Relaxed point defects in ZrNb5C5 (C2/m)

Each is one defect in a periodic cell, named by the atoms that it adds and removes. Nearby atoms may have rearranged, and its site needn't be the most stable one. Unless it was free, the lattice is the bulk crystal's, which may come from another functional.

N in place of one C atom (C29NNb30Zr6), relaxed in PBEsol:
66
Lattice="-2.9746 6.7443 -5.9697 -5.9492 0 -11.9394 -9.9684 0 0.0022" pbc="T T T"
C -12.912 4.497 -15.879
Nb -14.911 4.501 -14.921
Nb -9.923 6.743 -14.923
C -16.905 4.49 -13.964
Nb -11.999 4.499 -13.916
Nb -13.867 2.25 -12.909
C -8.892 2.25 -12.943
C -13.879 4.492 -12.945
Nb -8.899 4.497 -12.894
Nb -13.887 6.742 -12.894
Zr -15.914 0.023 -11.936
C -10.93 0.003 -11.937
N -15.914 2.25 -11.935
Zr -10.93 2.25 -11.937
Zr -15.914 4.477 -11.936
C -10.93 4.498 -11.937
C -15.914 6.739 -11.936
Nb -12.961 0.003 -10.98
Nb -7.992 2.25 -10.965
Nb -12.961 4.497 -10.98
Nb -7.973 6.742 -10.98
C -7.98 0.008 -10.929
C -12.967 2.25 -10.93
C -7.98 4.492 -10.929
Nb -9.86 0.001 -9.958
Nb -9.86 4.5 -9.958
Nb -14.849 6.742 -9.962
C -4.955 0.011 -9.91
Nb -14.832 2.25 -9.942
C -9.928 2.25 -9.912
C -4.955 4.49 -9.91
Nb -11.922 2.25 -8.955
Nb -6.948 4.502 -8.953
C -8.947 0.003 -7.996
C -13.934 2.25 -8.001
C -8.947 4.497 -7.995
Nb -4.036 0 -7.942
Nb -9.022 2.25 -7.942
Nb -4.036 4.501 -7.942
C -5.913 0.002 -6.974
C -10.898 2.25 -6.976
C -5.913 4.499 -6.974
Nb -5.924 2.25 -6.922
Nb -10.912 4.503 -6.924
Zr -7.955 0.001 -5.967
Zr -12.939 2.25 -5.966
C -7.955 2.25 -5.967
C -12.939 4.506 -5.966
Zr -7.955 4.499 -5.967
C -9.997 0.002 -4.96
Nb -9.986 2.25 -5.013
C -5.011 2.25 -4.958
C -9.997 4.499 -4.96
Nb -4.998 4.503 -5.011
Nb -6.887 2.25 -3.992
Nb -11.874 4.503 -3.993
C -6.963 0.003 -3.939
C -1.976 2.25 -3.933
Nb -8.962 0 -2.981
Nb -3.987 2.25 -2.979
C -10.956 0.011 -2.024
Nb -6.05 0.002 -1.977
C -5.981 2.25 -2.022
Nb -1.078 2.25 -1.992
C -7.93 0.008 -1.006
Nb -2.95 0.003 -0.955
